Relaxed point defects in CaRu4Bi12 (Im-3)

Each is one defect in a periodic cell, named by the atoms that it adds and removes. Nearby atoms may have rearranged, and its site needn't be the most stable one. Unless it was free, the lattice is the bulk crystal's, which may come from another functional.

One Ca vacancy (Bi36Ca2Ru12), relaxed in r2SCAN:
50
Lattice="0 -9.7281 0 0 0 9.7281 -14.5921 24.3201 -14.5921" pbc="T T T"
Bi -12.988 19.456 -11.283
Bi -11.289 12.989 -9.728
Bi -11.289 16.195 -9.728
Bi -12.988 19.456 -8.173
Ru -7.296 7.296 -7.296
Ru -12.149 12.147 -7.305
Ru -7.296 12.16 -7.296
Ru -12.149 17.037 -7.305
Bi -9.725 8.165 -6.472
Bi -9.725 11.291 -6.472
Bi -8.161 4.864 -6.416
Bi -11.424 14.592 -6.41
Bi -6.433 1.609 -4.864
Ca -4.94 4.864 -4.864
Bi -6.433 8.119 -4.864
Bi -13.052 17.791 -4.864
Bi -13.052 21.122 -4.864
Bi -8.161 4.864 -3.312
Bi -9.725 8.165 -3.256
Bi -9.725 11.291 -3.256
Bi -11.424 14.592 -3.318
Ru -2.443 -2.445 -2.441
Ru -2.443 2.445 -2.441
Ru -7.296 7.296 -2.432
Ru -12.149 12.147 -2.423
Ru -7.296 12.16 -2.432
Ru -12.149 17.037 -2.423
Bi -4.867 3.301 -1.608
Bi -4.867 6.427 -1.608
Bi -6.431 9.728 -1.552
Bi -3.168 0 -1.546
Bi -1.54 -6.53 0
Bi -1.54 -3.199 0
Bi -8.159 6.473 0
Ca -9.652 9.728 0
Bi -8.159 12.983 0
Bi -3.168 0 1.546
Bi -4.867 3.301 1.608
Bi -4.867 6.427 1.608
Bi -6.431 9.728 1.552
Ru -2.443 -2.445 2.441
Ru -2.443 2.445 2.441
Bi 0 -8.184 3.214
Bi 0 -1.544 3.214
Bi -1.604 -4.864 3.309
Bi -3.303 -1.603 4.864
Bi -3.303 1.603 4.864
Bi -1.604 -4.864 6.419
Bi 0 -8.184 6.514
Bi 0 -1.544 6.514

One Ru vacancy (Bi36Ca3Ru11), relaxed in r2SCAN:
50
Lattice="0 -9.7281 0 0 0 9.7281 -14.5921 24.3201 -14.5921" pbc="T T T"
Ru -12.16 12.16 -12.16
Bi -12.986 19.422 -11.324
Bi -14.572 16.138 -11.249
Bi -11.276 12.951 -9.725
Bi -11.324 16.173 -9.75
Bi -12.986 19.456 -8.163
Ru -7.283 2.439 -7.279
Ru -7.296 7.285 -7.286
Ru -12.16 12.16 -7.296
Ru -12.16 17.024 -7.296
Bi -9.724 8.189 -6.554
Bi -9.722 11.289 -6.508
Bi -8.113 4.863 -6.397
Bi -11.334 14.592 -6.429
Bi -6.412 1.607 -4.853
Ca -4.864 4.864 -4.864
Bi -13.044 21.097 -4.867
Bi -6.452 8.134 -4.847
Bi -12.996 17.875 -4.842
Bi -8.105 4.864 -3.288
Bi -9.748 8.183 -3.344
Bi -9.728 11.333 -3.306
Bi -11.334 14.626 -3.268
Ru -7.369 7.313 -2.405
Ru -7.302 12.155 -2.419
Bi -3.259 0.002 -1.574
Bi -4.867 3.307 -1.609
Bi -4.888 6.434 -1.619
Bi -6.449 9.727 -1.544
Ca -9.619 9.752 -0.177
Bi -1.55 -6.461 -0.021
Bi -1.572 -3.257 -0.015
Bi -8.178 6.461 0.021
Bi -8.156 12.985 0.015
Ca -0.109 -0.024 0.177
Bi -3.279 0.001 1.544
Bi -4.84 3.295 1.619
Bi -4.861 6.421 1.609
Bi -6.469 9.726 1.574
Ru -2.426 -2.427 2.419
Ru -2.359 2.415 2.405
Bi -1.623 -4.864 3.288
Bi 0 -1.605 3.306
Bi -3.276 1.594 4.847
Bi -3.316 -1.607 4.853
Bi -1.615 -4.863 6.397
Bi -0.006 -1.561 6.508
Bi -0.004 -8.189 6.554
Ru -2.445 -2.439 7.279
Ru -2.432 2.443 7.286

One Bi vacancy (Bi35Ca3Ru12), relaxed in r2SCAN:
50
Lattice="0 -9.7281 0 0 0 9.7281 -14.5921 24.3201 -14.5921" pbc="T T T"
Ru -12.215 12.244 -12.183
Bi -12.947 19.465 -11.282
Bi -11.314 16.189 -9.765
Bi -11.276 12.974 -9.738
Bi -12.985 19.497 -8.183
Ru -7.295 2.434 -7.281
Ru -7.295 7.299 -7.295
Ru -12.16 12.189 -7.306
Ru -12.185 17.052 -7.33
Bi -9.731 8.186 -6.484
Bi -9.737 11.298 -6.468
Bi -8.13 4.869 -6.415
Bi -11.326 14.613 -6.448
Bi -6.41 1.584 -4.853
Bi -6.408 8.089 -4.861
Bi -13.023 17.829 -4.862
Bi -13.031 21.02 -4.887
Ca -4.92 4.741 -4.815
Bi -8.124 4.869 -3.3
Bi -9.69 8.226 -3.272
Bi -9.75 11.333 -3.25
Bi -11.332 14.657 -3.344
Ru -12.04 17.106 -2.471
Ru -7.297 2.435 -2.431
Ru -7.297 7.298 -2.417
Bi -3.266 0.021 -1.584
Bi -4.861 3.322 -1.62
Bi -4.855 6.434 -1.604
Bi -6.462 9.733 -1.551
Bi -1.569 -6.491 0.002
Bi -1.561 -3.3 -0.023
Ca 0 -0.36 0.028
Bi -8.182 6.449 0.011
Ca -9.672 9.605 0.049
Bi -8.184 12.953 0.003
Bi -3.26 0.065 1.52
Bi -4.903 3.362 1.592
Bi -4.842 6.469 1.614
Bi -6.468 9.733 1.564
Ru -2.377 -2.348 2.409
Ru -2.552 2.514 2.393
Bi -1.645 -4.855 3.31
Bi 0 -1.719 3.302
Bi -3.278 1.597 4.827
Bi -3.316 -1.618 4.854
Bi -1.607 -4.823 6.41
Bi 0 -1.514 6.476
Bi 0 -8.178 6.734
Ru -2.432 -2.403 7.286
Ru -2.407 2.46 7.262
